Relaxed structures: Fm-3m Mg2Ge(110) on P42/mnm SnO2(110)

3 cells of Mg2Ge(110) on 4 of SnO2(110), with [001] along [001]; the film is strained by +1.1% and −0.1% in the plane and −0.1% along its normal. The learned potential PET-MAD placed the film on the substrate, for up to three pairs of terminations. DFT then relaxed up to 6 Å on each side of the interface, with the rest of the substrate held and the rest of the film rigid, and the same atoms of each slab alone.

The strained slab of Fm-3m Mg2Ge(110) alone (30 Ge and 60 Mg atoms), relaxed in r2SCAN+rVV10:
90
Lattice="6.4097 0 0 0 13.4405 0 0 0 33.6" pbc="T T F"
Ge 3.351 3.706 6.679
Ge 3.351 8.187 6.679
Ge 3.351 12.667 6.679
Mg 1.885 1.466 6.797
Mg 4.817 1.466 6.798
Mg 1.885 5.946 6.797
Mg 4.817 5.946 6.798
Mg 1.885 10.427 6.797
Mg 4.817 10.427 6.798
Ge 0.147 1.467 8.902
Mg 1.777 3.708 8.943
Mg 4.926 3.708 8.942
Ge 0.147 5.947 8.902
Mg 1.777 8.188 8.943
Mg 4.926 8.188 8.942
Ge 0.147 10.428 8.902
Mg 1.777 12.668 8.943
Mg 4.926 12.668 8.942
Mg 1.761 1.469 11.188
Mg 4.944 1.469 11.188
Ge 3.353 3.709 11.22
Mg 1.761 5.95 11.188
Mg 4.944 5.949 11.188
Ge 3.353 8.19 11.22
Mg 1.761 10.43 11.188
Mg 4.944 10.43 11.188
Ge 3.353 12.67 11.22
Ge 0.148 1.472 13.431
Mg 1.751 3.712 13.431
Mg 4.956 3.712 13.431
Ge 0.148 5.952 13.431
Mg 1.751 8.192 13.431
Mg 4.956 8.192 13.431
Ge 0.148 10.432 13.431
Mg 1.751 12.672 13.431
Mg 4.956 12.672 13.431
Mg 1.751 1.472 15.671
Mg 4.956 1.472 15.671
Ge 3.353 3.712 15.671
Mg 1.751 5.952 15.671
Mg 4.956 5.952 15.671
Ge 3.353 8.192 15.671
Mg 1.751 10.432 15.671
Mg 4.956 10.432 15.671
Ge 3.353 12.672 15.671
Ge 0.148 1.472 17.91
Mg 1.751 3.712 17.91
Mg 4.956 3.712 17.91
Ge 0.148 5.952 17.91
Mg 1.751 8.192 17.91
Mg 4.956 8.192 17.91
Ge 0.148 10.432 17.91
Mg 1.751 12.672 17.91
Mg 4.956 12.672 17.91
Mg 1.751 1.472 20.15
Mg 4.956 1.472 20.15
Ge 3.353 3.712 20.15
Mg 1.751 5.952 20.15
Mg 4.956 5.952 20.15
Ge 3.353 8.192 20.15
Mg 1.751 10.432 20.15
Mg 4.956 10.432 20.15
Ge 3.353 12.672 20.15
Ge 0.148 1.472 22.39
Mg 1.751 3.712 22.39
Mg 4.956 3.712 22.39
Ge 0.148 5.952 22.39
Mg 1.751 8.192 22.39
Mg 4.956 8.192 22.39
Ge 0.148 10.432 22.39
Mg 1.751 12.672 22.39
Mg 4.956 12.672 22.39
Mg 1.722 1.47 24.649
Mg 4.977 1.47 24.648
Mg 4.977 5.95 24.648
Mg 1.722 5.95 24.649
Mg 1.722 10.431 24.649
Mg 4.977 10.43 24.648
Ge 3.352 3.711 24.685
Ge 3.352 8.191 24.685
Ge 3.352 12.671 24.685
Mg 1.608 3.709 26.794
Mg 5.09 3.707 26.794
Mg 1.608 8.189 26.794
Mg 5.09 8.187 26.794
Mg 1.608 12.669 26.794
Mg 5.09 12.667 26.794
Ge 0.146 1.465 26.882
Ge 0.146 5.945 26.882
Ge 0.146 10.425 26.882
